Relaxed structures from a DFT study of interstitial H near the interface of pseudomorphic Al0.5Ga0.5N on GaN(0001)

They can include metastable forms and reference structures, such as a clean host or a free molecule. Learned potentials proposed many of the starting structures, and made any amorphous part.

A periodic cell (Al40Ga120HN160, charge +1), relaxed in r2SCAN:
321
Lattice="12.7344 0 0 0 11.0283 0 0 0 25.6158" pbc="T T T"
N 0.001 1.84 0.73
N 3.181 1.838 0.684
N 6.368 1.839 0.729
N 9.548 1.838 0.684
N 1.589 4.595 0.685
N 4.777 4.597 0.73
N 7.957 4.595 0.684
N 11.144 4.597 0.73
N 3.185 7.354 0.731
N 6.365 7.352 0.684
N 9.552 7.354 0.73
N 12.732 7.352 0.685
N 1.593 10.11 0.731
N 4.773 10.108 0.684
N 7.96 10.111 0.729
N 11.14 10.109 0.684
Ga 4.77 0.917 1.338
Ga 11.136 0.917 1.338
Ga 3.178 3.674 1.339
Ga 9.545 3.673 1.338
Ga 1.586 6.431 1.339
Ga 7.953 6.43 1.338
Ga 6.362 9.188 1.338
Ga 12.728 9.188 1.339
Ga 1.596 0.923 1.35
Ga 7.964 0.923 1.35
Ga 0.004 3.68 1.351
Ga 6.372 3.68 1.35
Ga 4.78 6.437 1.351
Ga 11.147 6.437 1.351
Ga 3.188 9.194 1.351
Ga 9.555 9.194 1.35
N 1.594 0.922 3.305
N 4.774 0.919 3.297
N 7.962 0.921 3.305
N 11.141 0.919 3.298
N 0.002 3.679 3.307
N 3.182 3.676 3.299
N 6.37 3.678 3.305
N 9.549 3.676 3.298
N 1.59 6.433 3.3
N 4.778 6.436 3.306
N 7.958 6.433 3.298
N 11.145 6.436 3.306
N 3.186 9.193 3.306
N 6.366 9.191 3.297
N 9.553 9.193 3.305
N 12.732 9.19 3.299
Ga -0.001 1.838 3.929
Ga 3.185 1.839 3.932
Ga 6.367 1.839 3.929
Ga 9.552 1.84 3.933
Ga 1.593 4.597 3.933
Ga 4.776 4.595 3.928
Ga 7.961 4.597 3.933
Ga 11.142 4.596 3.929
Ga 0.001 7.354 3.933
Ga 3.184 7.353 3.929
Ga 6.37 7.354 3.931
Ga 9.55 7.353 3.929
Ga 1.591 10.111 3.928
Ga 4.778 10.112 3.931
Ga 7.959 10.11 3.929
Ga 11.143 10.112 3.932
N 0.001 1.839 5.89
N 3.186 1.839 5.891
N 6.369 1.84 5.89
N 9.552 1.84 5.893
N 1.594 4.597 5.895
N 4.778 4.596 5.888
N 7.962 4.597 5.892
N 11.143 4.596 5.89
N 0.002 7.354 5.895
N 3.186 7.354 5.893
N 6.371 7.355 5.891
N 9.552 7.354 5.89
N 1.593 10.112 5.889
N 4.779 10.112 5.891
N 7.96 10.111 5.89
N 11.143 10.112 5.891
Ga 1.593 0.922 6.517
Ga 4.779 0.922 6.518
Ga 7.96 0.92 6.519
Ga 11.143 0.921 6.519
Ga -0.001 3.676 6.516
Ga 3.188 3.676 6.514
Ga 6.37 3.677 6.518
Ga 9.553 3.678 6.52
Ga 1.594 6.435 6.517
Ga 4.781 6.433 6.512
Ga 7.962 6.435 6.518
Ga 11.142 6.434 6.516
Ga 0.001 9.195 6.514
Ga 3.185 9.196 6.512
Ga 6.37 9.193 6.518
Ga 9.551 9.192 6.518
N 1.593 0.922 8.481
N 4.779 0.923 8.479
N 7.961 0.921 8.482
N 11.143 0.922 8.48
N -0.001 3.676 8.481
N 3.19 3.675 8.476
N 6.371 3.678 8.481
N 9.554 3.679 8.481
N 1.596 6.437 8.486
N 4.785 6.432 8.477
N 7.963 6.435 8.479
N 11.142 6.434 8.481
N 0 9.198 8.476
N 3.187 9.2 8.477
N 6.37 9.192 8.479
N 9.552 9.193 8.482
Ga -0.001 1.837 9.107
Ga 3.188 1.838 9.105
Ga 6.37 1.84 9.109
Ga 9.553 1.841 9.108
Ga 1.597 4.586 9.087
Ga 4.78 4.593 9.104
Ga 7.964 4.597 9.107
Ga 11.143 4.596 9.11
Ga 3.2 7.362 9.077
Ga 6.376 7.356 9.103
Ga 9.55 7.356 9.107
Ga 12.728 7.362 9.088
Ga 1.591 10.114 9.104
Ga 4.783 10.116 9.103
Ga 7.96 10.112 9.11
Ga 11.142 10.114 9.106
N 0 1.838 11.073
N 3.188 1.84 11.067
N 6.368 1.839 11.072
N 9.554 1.843 11.068
N 1.602 4.596 11.059
N 4.777 4.593 11.072
N 7.965 4.598 11.068
N 11.147 4.599 11.078
N 0.005 7.362 11.059
N 3.213 7.37 11.055
N 6.377 7.355 11.066
N 9.551 7.356 11.073
N 1.589 10.111 11.072
N 4.782 10.115 11.066
N 7.958 10.11 11.073
N 11.145 10.114 11.068
Ga 1.627 6.455 11.552
Ga 1.595 0.924 11.696
Ga 4.779 0.922 11.704
Ga 7.962 0.922 11.698
Ga 11.138 0.922 11.706
Ga 0.003 3.671 11.689
Ga 3.19 3.671 11.702
Ga 6.376 3.676 11.695
Ga 9.551 3.677 11.709
Ga 4.794 6.429 11.679
Ga 7.962 6.431 11.704
Ga 11.139 6.441 11.689
Ga 3.189 9.209 11.679
Ga 6.369 9.191 11.705
Ga 9.551 9.196 11.698
Ga 12.73 9.2 11.703
H 0.583 5.851 13.277
N 1.426 6.339 13.632
N 4.793 6.439 13.643
N 3.197 9.202 13.643
N 1.623 0.94 13.654
N 4.746 0.892 13.674
N 7.989 0.937 13.653
N 11.106 0.911 13.676
N 3.171 3.639 13.678
N 0.041 3.699 13.657
N 6.401 3.692 13.652
N 9.522 3.662 13.679
N 7.923 6.411 13.675
N 11.178 6.459 13.658
N 6.329 9.165 13.675
N 9.578 9.21 13.655
N 12.693 9.2 13.679
Al 3.194 1.818 14.265
Ga 6.371 1.835 14.274
Al 9.545 1.842 14.263
Ga 12.727 1.831 14.276
Al 1.63 4.484 14.323
Ga 4.788 4.579 14.281
Al 7.96 4.593 14.263
Ga 11.134 4.592 14.287
Ga 3.283 7.409 14.298
Al 6.375 7.351 14.259
Ga 9.536 7.356 14.275
Al 12.653 7.442 14.322
Ga 1.582 10.125 14.282
Al 4.781 10.113 14.259
Ga 7.955 10.111 14.274
Al 11.123 10.13 14.265
N 3.149 1.814 16.157
N 9.513 1.819 16.156
N 0.026 1.855 16.232
N 6.392 1.851 16.231
N 1.563 4.564 16.18
N 4.803 4.607 16.232
N 7.923 4.574 16.156
N 11.171 4.613 16.238
N 6.322 7.328 16.15
N 12.69 7.344 16.18
N 3.192 7.357 16.211
N 9.573 7.368 16.23
N 1.614 10.127 16.233
N 4.732 10.081 16.151
N 7.981 10.123 16.23
N 11.102 10.092 16.158
Al 1.593 0.924 16.807
Ga 4.766 0.908 16.809
Al 7.959 0.919 16.802
Ga 11.126 0.917 16.812
Ga 3.187 3.657 16.829
Al 6.373 3.673 16.805
Ga 9.536 3.669 16.812
Al 12.728 3.671 16.817
Ga 1.566 6.42 16.818
Al 4.78 6.424 16.807
Ga 7.944 6.425 16.808
Al 11.131 6.433 16.816
Al 3.177 9.199 16.807
Ga 6.354 9.182 16.806
Al 9.547 9.193 16.804
Ga 12.716 9.204 16.829
N 1.623 0.938 18.695
N 7.99 0.938 18.692
N 0.03 3.694 18.7
N 6.398 3.695 18.693
N 4.801 6.452 18.69
N 11.171 6.452 18.7
N 3.212 9.204 18.69
N 9.581 9.209 18.693
N 4.739 0.896 18.762
N 11.106 0.9 18.765
N 3.15 3.654 18.772
N 9.514 3.657 18.764
N 1.554 6.413 18.762
N 7.92 6.413 18.762
N 6.33 9.169 18.76
N 12.697 9.174 18.773
Ga 0.003 1.839 19.346
Al 3.176 1.83 19.344
Ga 6.372 1.84 19.34
Al 9.541 1.834 19.34
Al 1.583 4.588 19.343
Ga 4.782 4.597 19.346
Al 7.95 4.591 19.339
Ga 11.144 4.598 19.346
Al 6.357 7.348 19.338
Al 12.723 7.349 19.343
Ga 3.186 7.354 19.347
Ga 9.55 7.357 19.343
Ga 1.596 10.114 19.346
Al 4.767 10.103 19.338
Ga 7.961 10.113 19.339
Al 11.13 10.107 19.343
N 3.145 1.815 21.23
N 9.512 1.817 21.227
N 1.554 4.574 21.229
N 7.92 4.574 21.227
N 6.327 7.33 21.225
N 12.696 7.331 21.229
N 4.736 10.086 21.226
N 11.103 10.088 21.23
N 0.028 1.855 21.3
N 6.395 1.855 21.296
N 4.804 4.613 21.299
N 11.17 4.612 21.3
N 3.211 7.369 21.298
N 9.578 7.37 21.298
N 1.621 10.126 21.299
N 7.986 10.126 21.296
Al 1.594 0.921 21.875
Ga 4.764 0.912 21.872
Al 7.96 0.921 21.871
Ga 11.129 0.913 21.873
Al 0.001 3.678 21.874
Ga 3.172 3.669 21.873
Al 6.369 3.677 21.872
Ga 9.538 3.67 21.872
Ga 1.579 6.427 21.875
Al 4.777 6.435 21.874
Ga 7.946 6.427 21.871
Al 11.143 6.435 21.873
Al 3.185 9.192 21.874
Ga 6.355 9.184 21.87
Al 9.551 9.192 21.872
Ga 12.721 9.184 21.873
N 1.626 0.939 23.765
N 4.739 0.898 23.826
N 7.993 0.94 23.762
N 11.106 0.899 23.827
N 0.034 3.697 23.765
N 3.147 3.656 23.827
N 6.401 3.696 23.763
N 9.514 3.656 23.826
N 1.555 6.413 23.828
N 7.922 6.413 23.826
N 4.809 6.454 23.764
N 11.176 6.454 23.764
N 3.218 9.21 23.764
N 6.331 9.17 23.825
N 9.584 9.211 23.764
N 12.698 9.17 23.827
Ga 0.003 1.841 24.396
Al 3.179 1.836 24.404
Ga 6.371 1.841 24.395
Al 9.546 1.836 24.403
Al 1.587 4.593 24.404
Ga 4.779 4.598 24.396
Al 7.954 4.593 24.403
Ga 11.146 4.598 24.396
Ga 3.187 7.355 24.397
Al 6.362 7.35 24.403
Ga 9.553 7.355 24.395
Al 12.729 7.35 24.404
Ga 1.595 10.112 24.397
Al 4.771 10.107 24.404
Ga 7.962 10.112 24.395
Al 11.137 10.107 24.403

A periodic cell (Al40Ga120HN160, charge +1), relaxed in r2SCAN:
321
Lattice="12.7344 0 0 0 11.0283 0 0 0 25.6158" pbc="T T T"
N 0.004 1.84 0.734
N 3.185 1.837 0.684
N 6.372 1.84 0.734
N 9.552 1.838 0.689
N 1.592 4.594 0.686
N 4.78 4.596 0.732
N 7.961 4.594 0.689
N 11.146 4.596 0.735
N 0.001 7.351 0.686
N 3.188 7.354 0.729
N 6.369 7.351 0.686
N 9.555 7.352 0.734
N 1.597 10.11 0.73
N 4.776 10.108 0.684
N 7.963 10.112 0.732
N 11.144 10.11 0.687
Ga 1.601 0.921 1.347
Ga 4.772 0.915 1.335
Ga 11.139 0.917 1.338
Ga 3.181 3.672 1.334
Ga 9.548 3.674 1.341
Ga 1.591 6.431 1.334
Ga 4.782 6.437 1.347
Ga 7.955 6.43 1.338
Ga -0.001 9.188 1.334
Ga 3.192 9.193 1.348
Ga 6.363 9.188 1.335
Ga 9.559 9.194 1.345
Ga 7.968 0.923 1.351
Ga 0.008 3.68 1.35
Ga 6.375 3.68 1.35
Ga 11.152 6.436 1.351
N 1.599 0.919 3.302
N 4.774 0.917 3.295
N 7.965 0.921 3.31
N 11.142 0.919 3.303
N 0.004 3.679 3.31
N 3.184 3.674 3.294
N 6.373 3.679 3.31
N 9.552 3.675 3.307
N 1.595 6.433 3.295
N 4.778 6.436 3.302
N 7.958 6.43 3.303
N 11.149 6.433 3.31
N 0.003 9.19 3.295
N 3.188 9.191 3.305
N 6.366 9.19 3.295
N 9.555 9.192 3.3
Ga 0.006 1.836 3.919
Ga 3.187 1.839 3.929
Ga 6.365 1.836 3.92
Ga 9.554 1.84 3.936
Ga 1.599 4.598 3.925
Ga 4.774 4.597 3.922
Ga 7.963 4.595 3.936
Ga 11.144 4.594 3.932
Ga 0.009 7.355 3.925
Ga 3.186 7.353 3.928
Ga 6.366 7.355 3.926
Ga 9.553 7.355 3.919
Ga 1.595 10.109 3.927
Ga 4.778 10.11 3.93
Ga 7.96 10.105 3.921
Ga 11.147 10.106 3.925
N 0.009 1.834 5.879
N 3.187 1.84 5.89
N 6.363 1.835 5.88
N 9.554 1.84 5.911
N 1.6 4.599 5.884
N 4.772 4.599 5.882
N 7.964 4.594 5.911
N 11.143 4.594 5.909
N 0.01 7.355 5.884
N 3.186 7.353 5.889
N 6.363 7.355 5.884
N 9.553 7.359 5.88
N 1.596 10.109 5.888
N 4.776 10.11 5.89
N 7.96 10.103 5.882
N 11.148 10.103 5.884
Ga 1.599 0.916 6.518
Ga 4.773 0.917 6.518
Ga 7.946 0.909 6.497
Ga 11.161 0.909 6.497
Ga 0.019 3.669 6.496
Ga 3.187 3.676 6.517
Ga 6.352 3.669 6.497
Ga 9.553 3.676 6.527
Ga 1.598 6.434 6.518
Ga 4.775 6.434 6.518
Ga 7.959 6.452 6.497
Ga 11.148 6.451 6.496
Ga 0.008 9.191 6.516
Ga 3.186 9.189 6.52
Ga 6.365 9.191 6.517
Ga 9.553 9.194 6.515
N 1.597 0.918 8.48
N 4.775 0.918 8.479
N 7.937 0.899 8.458
N 11.17 0.9 8.455
N 0.031 3.665 8.457
N 3.186 3.673 8.477
N 6.341 3.665 8.458
N 1.596 6.432 8.479
N 4.777 6.431 8.482
N 7.955 6.465 8.456
N 11.151 6.465 8.457
N 0.01 9.192 8.477
N 3.186 9.189 8.482
N 6.362 9.192 8.477
N 9.553 9.194 8.48
N 9.553 3.676 8.569
Ga 9.554 1.742 9.021
Ga 7.879 4.644 9.021
Ga 11.227 4.643 9.022
Ga 0.011 1.833 9.11
Ga 3.187 1.838 9.113
Ga 6.359 1.833 9.11
Ga 1.61 4.598 9.112
Ga 4.762 4.596 9.115
Ga 0.017 7.364 9.112
Ga 3.185 7.354 9.116
Ga 6.357 7.364 9.113
Ga 9.552 7.36 9.109
Ga 1.598 10.11 9.116
Ga 4.774 10.112 9.113
Ga 7.951 10.095 9.114
Ga 11.155 10.096 9.112
N 9.555 1.795 11.011
Ga 9.552 3.675 10.973
N 7.926 4.618 11.012
N 11.181 4.616 11.015
N 3.188 1.84 11.07
N 6.371 1.839 11.071
N 12.731 1.838 11.071
N 1.595 4.595 11.07
N 4.778 4.593 11.076
N 9.551 7.348 11.07
N 0.003 7.353 11.069
N 3.184 7.35 11.076
N 6.374 7.353 11.07
N 1.592 10.109 11.075
N 4.78 10.111 11.07
N 7.959 10.109 11.075
N 11.147 10.111 11.069
Ga 1.598 0.919 11.706
Ga 4.774 0.917 11.716
Ga 7.954 0.917 11.708
Ga 11.152 0.915 11.717
Ga 0.011 3.671 11.705
Ga 3.185 3.674 11.717
Ga 6.365 3.671 11.708
Ga 1.594 6.433 11.717
Ga 4.778 6.435 11.707
Ga 7.961 6.441 11.718
Ga 11.145 6.443 11.705
Ga 0.003 9.19 11.717
Ga 3.187 9.191 11.706
Ga 6.365 9.19 11.717
Ga 9.554 9.193 11.706
H 9.571 3.689 12.899
N 1.623 0.94 13.658
N 4.75 0.904 13.682
N 7.999 0.94 13.658
N 11.109 0.902 13.682
N 0.03 3.697 13.657
N 3.155 3.658 13.681
N 6.407 3.698 13.659
N 1.562 6.415 13.682
N 7.93 6.411 13.682
N 11.177 6.448 13.657
N 4.809 6.452 13.659
N 3.218 9.21 13.658
N 6.338 9.174 13.681
N 9.585 9.205 13.658
N 12.706 9.173 13.681
N 9.526 3.661 13.909
Ga 0.005 1.838 14.288
Al 3.187 1.838 14.269
Ga 6.371 1.839 14.288
Al 9.554 1.782 14.328
Al 1.6 4.596 14.27
Ga 4.773 4.598 14.283
Al 7.913 4.624 14.329
Ga 11.203 4.629 14.344
Al 0.007 7.357 14.27
Ga 3.187 7.355 14.282
Al 6.365 7.357 14.27
Ga 9.555 7.353 14.289
Ga 1.597 10.112 14.282
Al 4.777 10.111 14.269
Ga 7.96 10.104 14.284
Al 11.148 10.103 14.27
N 3.153 1.819 16.161
N 9.52 1.808 16.2
N 0.031 1.857 16.241
N 6.401 1.856 16.242
N 1.56 4.575 16.162
N 4.807 4.611 16.238
N 7.919 4.582 16.2
N 6.337 7.333 16.162
N 12.702 7.333 16.162
N 3.215 7.369 16.237
N 9.583 7.368 16.242
N 1.623 10.127 16.236
N 4.745 10.091 16.161
N 7.99 10.127 16.238
N 11.112 10.09 16.162
N 11.183 4.618 16.275
Al 1.6 0.921 16.809
Ga 4.768 0.913 16.814
Al 7.959 0.916 16.827
Ga 11.145 0.907 16.832
Al 0.015 3.676 16.827
Ga 3.177 3.671 16.814
Al 6.365 3.676 16.827
Ga 9.544 3.671 16.836
Ga 1.586 6.428 16.814
Al 4.781 6.436 16.809
Ga 7.95 6.439 16.832
Al 11.152 6.445 16.827
Al 3.19 9.193 16.807
Ga 6.359 9.186 16.815
Al 9.558 9.195 16.811
Ga 12.73 9.186 16.814
N 1.629 0.94 18.699
N 7.993 0.938 18.712
N 0.04 3.695 18.712
N 6.401 3.695 18.711
N 4.813 6.453 18.699
N 11.18 6.457 18.712
N 3.221 9.21 18.698
N 9.588 9.212 18.702
N 4.745 0.9 18.769
N 11.115 0.899 18.78
N 3.154 3.658 18.77
N 9.521 3.658 18.783
N 1.562 6.414 18.769
N 7.929 6.418 18.781
N 6.337 9.171 18.77
N 12.705 9.172 18.77
Al 3.181 1.835 19.343
Al 1.592 4.593 19.347
Ga 4.782 4.601 19.349
Al 7.954 4.593 19.35
Al 0 7.351 19.347
Ga 3.194 7.357 19.343
Al 6.362 7.351 19.347
Ga 1.603 10.114 19.343
Al 4.772 10.107 19.342
Ga 7.968 10.111 19.35
Al 11.141 10.104 19.348
Ga 0.013 1.841 19.352
Ga 6.373 1.841 19.352
Al 9.548 1.833 19.35
Ga 11.155 4.601 19.352
Ga 9.561 7.36 19.353
N 3.15 1.818 21.232
N 9.518 1.817 21.238
N 1.56 4.575 21.235
N 7.926 4.575 21.238
N 6.333 7.332 21.235
N 12.703 7.332 21.235
N 4.742 10.089 21.231
N 11.109 10.088 21.236
N 0.034 1.856 21.307
N 6.4 1.856 21.308
N 4.808 4.614 21.305
N 11.177 4.614 21.308
N 3.217 7.371 21.301
N 9.584 7.371 21.308
N 1.626 10.128 21.302
N 7.993 10.126 21.306
Al 1.599 0.922 21.875
Ga 4.768 0.913 21.874
Al 7.966 0.921 21.877
Ga 11.136 0.913 21.876
Al 0.008 3.679 21.877
Ga 3.177 3.671 21.874
Al 6.373 3.679 21.877
Ga 9.544 3.671 21.876
Ga 1.586 6.429 21.874
Al 4.781 6.436 21.875
Ga 7.952 6.429 21.876
Al 11.15 6.437 21.877
Al 3.191 9.193 21.872
Ga 6.359 9.185 21.874
Al 9.558 9.193 21.879
Ga 12.729 9.185 21.875
N 1.63 0.94 23.768
N 4.744 0.899 23.831
N 7.998 0.941 23.77
N 11.111 0.9 23.833
N 0.038 3.697 23.77
N 3.152 3.656 23.831
N 6.406 3.697 23.77
N 9.519 3.657 23.833
N 1.56 6.414 23.831
N 7.927 6.413 23.833
N 4.814 6.454 23.768
N 11.181 6.454 23.77
N 3.222 9.211 23.765
N 6.335 9.171 23.831
N 9.589 9.211 23.771
N 12.703 9.171 23.831
Ga 0.008 1.841 24.397
Al 3.184 1.837 24.403
Ga 6.375 1.841 24.397
Al 9.551 1.837 24.406
Al 1.592 4.594 24.404
Ga 4.783 4.598 24.395
Al 7.959 4.594 24.405
Ga 11.15 4.598 24.397
Al 0 7.351 24.404
Ga 3.191 7.356 24.394
Al 6.367 7.351 24.404
Ga 9.559 7.355 24.397
Ga 1.6 10.112 24.394
Al 4.775 10.108 24.402
Ga 7.966 10.113 24.396
Al 11.143 10.108 24.404

A periodic cell (Al40Ga120HN160, net moment 1 μB), relaxed in r2SCAN:
321
Lattice="12.7344 0 0 0 11.0283 0 0 0 25.6158" pbc="T T T"
N 0.003 1.84 0.725
N 3.183 1.837 0.677
N 6.368 1.839 0.723
N 9.549 1.838 0.68
N 1.59 4.594 0.681
N 4.777 4.596 0.723
N 7.958 4.594 0.681
N 11.145 4.597 0.728
N 3.185 7.353 0.725
N 6.366 7.351 0.679
N 9.553 7.352 0.728
N 12.732 7.35 0.682
N 1.594 10.11 0.725
N 4.774 10.109 0.677
N 7.961 10.11 0.725
N 11.141 10.107 0.681
Ga 1.599 0.922 1.345
Ga 4.77 0.916 1.334
Ga 7.963 0.922 1.345
Ga 11.137 0.916 1.331
Ga 0.005 3.679 1.348
Ga 3.18 3.672 1.332
Ga 6.372 3.678 1.345
Ga 9.546 3.673 1.336
Ga 1.587 6.431 1.335
Ga 4.781 6.435 1.344
Ga 7.954 6.431 1.335
Ga 11.148 6.436 1.35
Ga 3.19 9.194 1.345
Ga 6.361 9.188 1.332
Ga 9.556 9.192 1.348
Ga 12.73 9.186 1.335
N 1.596 0.92 3.296
N 4.774 0.918 3.291
N 7.959 0.92 3.296
N 11.141 0.918 3.286
N 0 3.677 3.303
N 3.184 3.673 3.289
N 6.367 3.676 3.296
N 9.551 3.675 3.295
N 1.589 6.433 3.295
N 4.777 6.433 3.296
N 7.958 6.433 3.295
N 11.145 6.434 3.307
N 0 9.187 3.295
N 3.188 9.192 3.296
N 6.363 9.19 3.288
N 9.551 9.189 3.303
Ga 0 1.833 3.921
Ga 3.186 1.838 3.93
Ga 6.365 1.837 3.926
Ga 9.551 1.835 3.924
Ga 1.597 4.593 3.922
Ga 4.775 4.594 3.925
Ga 7.956 4.593 3.922
Ga 11.142 4.595 3.931
Ga 0.001 7.352 3.934
Ga 3.186 7.354 3.921
Ga 6.365 7.355 3.925
Ga 9.55 7.351 3.931
Ga 1.596 10.11 3.921
Ga 4.776 10.111 3.93
Ga 7.954 10.11 3.921
Ga 11.144 10.112 3.922
N 0.001 1.831 5.878
N 3.186 1.838 5.886
N 6.364 1.838 5.884
N 9.549 1.831 5.88
N 1.599 4.591 5.877
N 4.775 4.596 5.884
N 7.952 4.591 5.877
N 11.142 4.596 5.902
N 3.188 7.355 5.878
N 6.362 7.356 5.88
N 9.552 7.351 5.902
N 12.733 7.351 5.904
N 1.598 10.111 5.878
N 4.775 10.11 5.887
N 7.951 10.111 5.878
N 11.143 10.115 5.877
Ga 1.596 0.919 6.517
Ga 4.775 0.918 6.521
Ga 7.953 0.918 6.517
Ga 11.143 0.922 6.516
Ga 0.014 3.666 6.497
Ga 3.188 3.674 6.519
Ga 6.362 3.673 6.519
Ga 9.536 3.666 6.497
Ga 1.608 6.426 6.498
Ga 4.774 6.432 6.517
Ga 7.943 6.426 6.498
Ga 11.142 6.433 6.527
Ga 0.003 9.207 6.498
Ga 3.185 9.19 6.519
Ga 6.365 9.191 6.519
Ga 9.547 9.207 6.497
N 1.599 0.92 8.479
N 4.775 0.918 8.479
N 7.951 0.919 8.479
N 11.143 0.923 8.477
N 0.024 3.656 8.457
N 3.187 3.675 8.478
N 6.363 3.674 8.48
N 9.527 3.656 8.454
N 1.62 6.422 8.455
N 4.775 6.429 8.479
N 7.931 6.422 8.454
N 0.006 9.221 8.455
N 3.185 9.188 8.481
N 6.366 9.188 8.478
N 9.544 9.22 8.457
N 11.143 6.433 8.566
Ga 11.141 4.501 9.027
Ga 0.081 7.399 9.026
Ga 9.47 7.397 9.027
Ga 0.007 1.823 9.115
Ga 3.189 1.84 9.114
Ga 6.361 1.838 9.117
Ga 9.543 1.824 9.113
Ga 1.601 4.59 9.108
Ga 4.774 4.593 9.116
Ga 7.951 4.59 9.108
Ga 3.196 7.352 9.117
Ga 6.354 7.354 9.114
Ga 1.603 10.119 9.116
Ga 4.776 10.111 9.114
Ga 7.945 10.119 9.116
Ga 11.143 10.117 9.108
N 11.139 4.548 11.021
Ga 11.144 6.434 10.991
N 0.04 7.376 11.017
N 9.508 7.373 11.021
N 3.185 1.84 11.073
N 6.363 1.837 11.079
N 9.55 1.838 11.072
N 12.731 1.836 11.078
N 1.59 4.597 11.069
N 4.771 4.594 11.079
N 7.962 4.597 11.069
N 3.179 7.349 11.079
N 6.368 7.352 11.073
N 1.587 10.107 11.079
N 4.776 10.109 11.073
N 7.956 10.107 11.078
N 11.143 10.108 11.069
Ga 1.595 0.92 11.706
Ga 4.772 0.917 11.717
Ga 7.956 0.92 11.707
Ga 11.139 0.919 11.716
Ga 0.009 3.674 11.706
Ga 3.183 3.673 11.717
Ga 6.365 3.675 11.706
Ga 9.539 3.671 11.716
Ga 1.595 6.425 11.719
Ga 4.775 6.432 11.707
Ga 7.949 6.426 11.716
Ga 3.185 9.19 11.706
Ga 6.363 9.188 11.717
Ga 9.552 9.199 11.706
Ga 12.73 9.198 11.718
H 11.109 6.413 12.894
N 1.625 0.938 13.662
N 4.744 0.902 13.687
N 7.989 0.937 13.662
N 11.111 0.896 13.687
N 0.027 3.695 13.663
N 3.149 3.66 13.687
N 6.402 3.696 13.662
N 9.523 3.657 13.687
N 1.556 6.418 13.688
N 4.807 6.45 13.662
N 7.93 6.417 13.687
N 3.216 9.208 13.663
N 6.336 9.171 13.688
N 9.582 9.203 13.663
N 12.704 9.167 13.688
N 11.169 6.448 13.902
Ga 0.004 1.831 14.283
Al 3.185 1.839 14.269
Ga 6.367 1.84 14.281
Al 9.548 1.83 14.27
Ga 11.143 4.53 14.343
Al 1.591 4.595 14.274
Ga 4.776 4.595 14.281
Al 7.958 4.594 14.275
Al 0.048 7.38 14.326
Ga 3.192 7.354 14.282
Al 6.36 7.353 14.27
Ga 9.495 7.384 14.343
Ga 1.599 10.114 14.282
Al 4.776 10.111 14.269
Ga 7.955 10.115 14.282
Al 11.143 10.106 14.275
N 3.15 1.819 16.164
N 9.517 1.818 16.165
N 0.03 1.855 16.242
N 6.397 1.856 16.24
N 1.556 4.576 16.169
N 4.805 4.612 16.24
N 7.928 4.576 16.169
N 6.334 7.332 16.165
N 12.71 7.338 16.201
N 3.214 7.368 16.241
N 1.622 10.127 16.241
N 4.742 10.089 16.164
N 7.989 10.127 16.241
N 11.108 10.088 16.169
N 11.172 4.6 16.279
N 9.57 7.375 16.279
Al 1.598 0.922 16.808
Ga 4.767 0.914 16.81
Al 7.961 0.921 16.807
Ga 11.134 0.915 16.814
Al 0.011 3.672 16.825
Ga 3.177 3.67 16.811
Al 6.37 3.678 16.807
Ga 9.534 3.664 16.83
Ga 1.593 6.425 16.828
Al 4.78 6.435 16.807
Ga 7.941 6.425 16.83
Al 11.147 6.436 16.828
Al 3.189 9.193 16.807
Ga 6.358 9.185 16.811
Al 9.553 9.201 16.826
Ga 12.728 9.195 16.828
N 1.628 0.939 18.7
N 7.994 0.939 18.7
N 0.039 3.694 18.712
N 6.402 3.696 18.699
N 4.811 6.453 18.699
N 11.177 6.453 18.713
N 3.219 9.21 18.699
N 9.586 9.214 18.712
N 4.743 0.9 18.768
N 11.111 0.901 18.772
N 3.152 3.657 18.77
N 9.516 3.655 18.781
N 1.563 6.413 18.78
N 7.924 6.412 18.781
N 6.335 9.171 18.769
N 12.703 9.175 18.78
Ga 0.009 1.839 19.346
Al 3.18 1.835 19.339
Ga 6.374 1.842 19.34
Al 9.545 1.833 19.345
Al 1.591 4.591 19.347
Ga 4.783 4.599 19.341
Al 7.952 4.59 19.348
Ga 11.151 4.597 19.348
Ga 3.194 7.357 19.344
Al 6.36 7.35 19.344
Ga 9.557 7.358 19.348
Al 12.732 7.35 19.346
Ga 1.603 10.115 19.344
Al 4.771 10.107 19.338
Ga 7.964 10.115 19.345
Al 11.138 10.109 19.348
N 3.148 1.817 21.228
N 9.515 1.816 21.233
N 1.558 4.574 21.235
N 7.923 4.574 21.235
N 6.331 7.332 21.232
N 12.7 7.332 21.234
N 4.74 10.088 21.228
N 11.107 10.089 21.235
N 0.032 1.855 21.303
N 6.399 1.856 21.299
N 4.807 4.613 21.299
N 11.174 4.612 21.304
N 3.216 7.371 21.302
N 9.582 7.37 21.304
N 1.625 10.127 21.302
N 7.989 10.128 21.302
Al 1.597 0.921 21.871
Ga 4.766 0.913 21.867
Al 7.963 0.922 21.872
Ga 11.134 0.914 21.873
Al 0.005 3.678 21.873
Ga 3.176 3.67 21.87
Al 6.371 3.678 21.871
Ga 9.541 3.67 21.872
Ga 1.584 6.428 21.872
Al 4.78 6.435 21.871
Ga 7.949 6.428 21.872
Al 11.147 6.436 21.873
Al 3.189 9.193 21.871
Ga 6.357 9.185 21.87
Al 9.555 9.193 21.873
Ga 12.726 9.185 21.872
N 1.629 0.94 23.762
N 4.741 0.899 23.822
N 7.995 0.94 23.762
N 11.108 0.899 23.828
N 0.036 3.697 23.764
N 3.15 3.656 23.825
N 6.404 3.697 23.762
N 9.517 3.656 23.827
N 1.558 6.413 23.827
N 7.925 6.413 23.827
N 4.812 6.454 23.762
N 11.179 6.454 23.764
N 3.22 9.211 23.762
N 6.333 9.17 23.825
N 9.587 9.211 23.764
N 12.7 9.17 23.827
Ga 0.006 1.841 24.393
Al 3.182 1.836 24.399
Ga 6.372 1.841 24.391
Al 9.548 1.837 24.4
Al 1.589 4.593 24.401
Ga 4.781 4.598 24.391
Al 7.956 4.593 24.401
Ga 11.148 4.598 24.394
Ga 3.189 7.355 24.392
Al 6.364 7.35 24.4
Ga 9.556 7.355 24.394
Al 12.732 7.35 24.401
Ga 1.597 10.112 24.392
Al 4.773 10.108 24.398
Ga 7.964 10.112 24.392
Al 11.14 10.107 24.401
